Relaxed structures: P63mc PbI2(0001) [4H polytype] on R-3m Ba3Nb2O8(0001)

7 cells of PbI2(0001) on 4 of Ba3Nb2O8(0001), with [1-540] along [1-210]; the film is strained by −0.7% and −0.7% in the plane and +0.7% along its normal. The learned potential PET-MAD placed the film on the substrate, for up to three pairs of terminations. DFT then relaxed up to 6 Å on each side of the interface, with the rest of the substrate held and the rest of the film rigid, and the same atoms of each slab alone.

The interface (36 Ba, 56 I, 24 Nb, 96 O and 28 Pb atoms), relaxed in r2SCAN+rVV10:
240
Lattice="12.0121 0 0 -6.0061 10.4028 0 0 0 61.44" pbc="T T F"
Ba 6.003 -0.001 6.702
Ba 12.009 -0.001 6.702
Ba 3 5.2 6.702
Ba 9.006 5.2 6.702
O 2.592 0.048 7.28
O 8.598 0.048 7.28
O 4.671 2.223 7.294
O 10.677 2.223 7.294
O 1.748 2.94 7.304
O 7.754 2.94 7.304
O -0.411 5.249 7.28
O 5.595 5.249 7.28
O 1.668 7.424 7.294
O 7.674 7.424 7.294
O -1.255 8.142 7.304
O 4.751 8.142 7.304
Nb 3.003 1.732 7.914
Nb 9.009 1.732 7.914
Nb 0 6.933 7.914
Nb 6.006 6.933 7.914
O -2.994 5.19 9.136
O 3.012 5.19 9.136
O -5.997 10.392 9.136
O 0.009 10.392 9.136
Ba -0.007 3.478 9.352
Ba 5.999 3.478 9.352
Ba -3.01 8.679 9.352
Ba 2.996 8.679 9.352
O 3.01 1.703 9.76
O 9.016 1.703 9.76
O 0.007 6.904 9.76
O 6.013 6.904 9.76
Nb 0 0 10.983
Nb 6.006 0 10.983
Nb -3.003 5.202 10.983
Nb 3.003 5.202 10.983
O 0 1.741 11.597
O 6.006 1.741 11.597
O -1.495 4.331 11.597
O 1.495 4.331 11.597
O 4.511 4.331 11.597
O 7.501 4.331 11.597
O -3.003 6.943 11.597
O 3.003 6.943 11.597
O -4.498 9.532 11.597
O -1.508 9.532 11.597
O 1.508 9.532 11.597
O 4.498 9.532 11.597
Ba 3.003 1.734 12.294
Ba 9.009 1.734 12.294
Ba 0 6.935 12.294
Ba 6.006 6.935 12.294
Ba 0 3.468 13.688
Ba 6.006 3.468 13.688
Ba -3.003 8.669 13.688
Ba 3.003 8.669 13.688
O 1.508 0.871 14.385
O 4.498 0.871 14.385
O 7.514 0.871 14.385
O 10.504 0.871 14.385
O 3.003 3.46 14.385
O 9.009 3.46 14.385
O -1.495 6.072 14.385
O 1.495 6.072 14.385
O 4.511 6.072 14.385
O 7.501 6.072 14.385
O 0 8.662 14.385
O 6.006 8.662 14.385
Nb 0 0 15.01
Nb 6.006 0 15.01
Nb -3.003 5.201 15.01
Nb 3.003 5.201 15.01
O 0 3.468 16.249
O 6.006 3.468 16.249
O -3.003 8.669 16.249
O 3.003 8.669 16.249
Ba 3.003 1.734 16.549
Ba 9.009 1.734 16.549
Ba 0 6.935 16.549
Ba 6.006 6.935 16.549
O 0 0 16.849
O 6.006 0 16.849
O -3.003 5.201 16.849
O 3.003 5.201 16.849
Nb 0 3.468 18.089
Nb 6.006 3.468 18.089
Nb -3.003 8.669 18.089
Nb 3.003 8.669 18.089
O 3.003 0.007 18.714
O 9.009 0.007 18.714
O 1.508 2.597 18.714
O 4.498 2.597 18.714
O 7.514 2.597 18.714
O 10.504 2.597 18.714
O 0 5.209 18.714
O 6.006 5.209 18.714
O -1.495 7.798 18.714
O 1.495 7.798 18.714
O 4.511 7.798 18.714
O 7.501 7.798 18.714
Ba 0 0 19.41
Ba 6.006 0 19.41
Ba -3.003 5.201 19.41
Ba 3.003 5.201 19.41
Ba 3.003 1.734 20.805
Ba 9.009 1.734 20.805
Ba 0 6.935 20.805
Ba 6.006 6.935 20.805
O 0 1.726 21.501
O 6.006 1.726 21.501
O -1.508 4.338 21.501
O 1.508 4.338 21.501
O 4.498 4.338 21.501
O 7.514 4.338 21.501
O -3.003 6.928 21.501
O 3.003 6.928 21.501
O -4.511 9.54 21.501
O -1.495 9.54 21.501
O 1.495 9.54 21.501
O 4.511 9.54 21.501
Nb 0.001 3.463 22.115
Nb 6.003 3.464 22.13
Nb -3.009 8.683 22.111
Nb 3.003 8.676 22.112
O 8.782 1.772 23.35
O 2.967 2.039 23.332
O 0.328 6.863 23.416
O 6.338 6.882 23.4
Ba 2.799 5.09 23.746
Ba 8.841 5.234 23.748
Ba -5.916 10.332 23.7
Ba 0.228 10.395 23.754
O -3.144 8.909 23.932
O 3.029 8.908 23.939
O 0.076 3.394 23.954
O 6.043 3.45 23.983
Nb 3.09 1.753 25.149
Nb 9.049 1.796 25.175
Nb 0 6.905 25.247
Nb 5.95 6.861 25.214
O 4.18 6.485 25.578
O -1.816 6.74 25.592
O 4.483 0.664 25.674
O 10.486 0.765 25.734
O 1.546 0.973 25.82
O 9.404 3.496 25.779
O 0.593 8.535 25.885
O 6.237 8.557 25.901
O 7.528 1.146 25.991
O 3.336 3.381 25.966
O 0.968 5.533 26.007
O 7.071 5.646 26.027
Ba 0.02 3.159 26.392
Ba 5.991 3.304 26.445
Ba 3.18 8.816 26.363
Ba -3.108 8.868 26.355
I 5.893 10.372 29.417
I 4.165 1.44 29.477
I 8.475 2.918 29.486
I 5.034 5.895 29.46
I 1.485 8.832 29.642
I 0.757 4.538 29.68
I -2.61 7.311 29.656
Pb 6.737 0.984 31.418
Pb -0.959 2.414 31.422
Pb 3.367 3.923 31.412
Pb 7.569 5.361 31.412
Pb 4.185 8.393 31.389
Pb -3.578 9.868 31.414
Pb -0.123 6.903 31.674
I 9.321 0.428 33.303
I 1.596 1.945 33.307
I 6.75 7.887 33.297
I 5.893 3.421 33.364
I -1.897 4.826 33.368
I 2.57 6.399 33.359
I -1.034 9.474 33.371
I 4.17 1.447 36.655
I 8.46 2.933 36.655
I 0.738 4.419 36.655
I 5.028 5.905 36.655
I -2.694 7.391 36.655
I 1.596 8.877 36.655
I 5.886 10.363 36.655
Pb 9.318 0.457 38.551
Pb 1.595 1.943 38.551
Pb 5.886 3.429 38.551
Pb -1.837 4.916 38.551
Pb 2.453 6.402 38.551
Pb 6.744 7.888 38.551
Pb -0.979 9.374 38.551
I 6.745 0.953 40.45
I -0.977 2.439 40.45
I 3.313 3.925 40.45
I 7.603 5.412 40.45
I -0.119 6.898 40.45
I 4.171 8.384 40.45
I -3.551 9.87 40.45
I 4.17 1.446 43.762
I 8.459 2.932 43.762
I 0.737 4.418 43.762
I 5.027 5.904 43.762
I -2.695 7.39 43.762
I 1.595 8.876 43.762
I 5.886 10.363 43.762
Pb 6.745 0.949 45.66
Pb -0.977 2.436 45.66
Pb 3.313 3.922 45.66
Pb 7.603 5.408 45.66
Pb -0.119 6.894 45.66
Pb 4.171 8.38 45.66
Pb -3.551 9.866 45.66
I 9.318 0.455 47.56
I 1.596 1.941 47.56
I 5.886 3.428 47.56
I -1.836 4.914 47.56
I 2.454 6.4 47.56
I 6.744 7.886 47.56
I -0.978 9.372 47.56
I 4.182 1.452 50.871
I 8.472 2.938 50.871
I 0.75 4.424 50.871
I 5.04 5.91 50.871
I -2.683 7.396 50.871
I 1.608 8.882 50.871
I 5.898 10.368 50.871
Pb 9.323 0.454 52.765
Pb 1.601 1.94 52.765
Pb 5.891 3.426 52.765
Pb -1.831 4.913 52.765
Pb 2.459 6.399 52.765
Pb 6.749 7.885 52.765
Pb -0.973 9.371 52.765
I 6.741 0.943 54.668
I -0.981 2.429 54.668
I 3.309 3.915 54.668
I 7.599 5.401 54.668
I -0.123 6.887 54.668
I 4.167 8.373 54.668
I -3.555 9.86 54.668

The strained slab of P63mc PbI2(0001) [4H polytype] alone (56 I and 28 Pb atoms), relaxed in r2SCAN+rVV10:
84
Lattice="12.0121 0 0 -6.0061 10.4028 0 0 0 38.4" pbc="T T F"
I 4.158 1.452 6.627
I 8.447 2.938 6.626
I 0.728 4.424 6.627
I 5.018 5.911 6.626
I -2.707 7.395 6.626
I 1.583 8.882 6.627
I 5.875 10.369 6.627
Pb 6.734 0.957 8.528
Pb -0.986 2.444 8.528
Pb 3.305 3.931 8.528
Pb 7.593 5.416 8.528
Pb -0.129 6.902 8.528
Pb 4.161 8.387 8.528
Pb -3.56 9.874 8.528
I 9.308 0.462 10.423
I 1.587 1.949 10.423
I 5.875 3.433 10.426
I -1.848 4.92 10.425
I 2.445 6.406 10.425
I 6.736 7.891 10.423
I -0.988 9.38 10.426
I 4.162 1.455 13.761
I 8.452 2.941 13.761
I 0.73 4.428 13.761
I 5.02 5.914 13.761
I -2.702 7.4 13.761
I 1.588 8.886 13.761
I 5.878 10.372 13.761
Pb 9.31 0.466 15.658
Pb 1.588 1.952 15.658
Pb 5.878 3.438 15.658
Pb -1.844 4.924 15.658
Pb 2.446 6.41 15.658
Pb 6.736 7.896 15.658
Pb -0.986 9.383 15.658
I 6.737 0.962 17.556
I -0.985 2.448 17.556
I 3.305 3.934 17.556
I 7.595 5.42 17.556
I -0.127 6.906 17.556
I 4.163 8.392 17.556
I -3.559 9.879 17.556
I 4.162 1.454 20.869
I 8.452 2.941 20.869
I 0.73 4.427 20.869
I 5.02 5.913 20.869
I -2.702 7.399 20.869
I 1.588 8.885 20.869
I 5.878 10.371 20.869
Pb 6.738 0.958 22.767
Pb -0.985 2.444 22.767
Pb 3.306 3.93 22.767
Pb 7.595 5.417 22.767
Pb -0.127 6.903 22.767
Pb 4.164 8.389 22.767
Pb -3.559 9.875 22.767
I 9.31 0.464 24.667
I 1.588 1.95 24.667
I 5.878 3.436 24.667
I -1.844 4.922 24.667
I 2.446 6.408 24.667
I 6.736 7.894 24.667
I -0.986 9.381 24.667
I 4.174 1.46 27.977
I 8.464 2.946 27.977
I 0.742 4.432 27.977
I 5.032 5.918 27.977
I -2.69 7.405 27.977
I 1.6 8.891 27.977
I 5.89 10.377 27.977
Pb 9.315 0.463 29.871
Pb 1.593 1.949 29.871
Pb 5.883 3.435 29.871
Pb -1.839 4.921 29.871
Pb 2.451 6.407 29.871
Pb 6.741 7.894 29.871
Pb -0.981 9.38 29.871
I 6.733 0.952 31.774
I -0.989 2.438 31.774
I 3.301 3.924 31.774
I 7.591 5.41 31.774
I -0.131 6.896 31.774
I 4.159 8.382 31.774
I -3.563 9.868 31.774
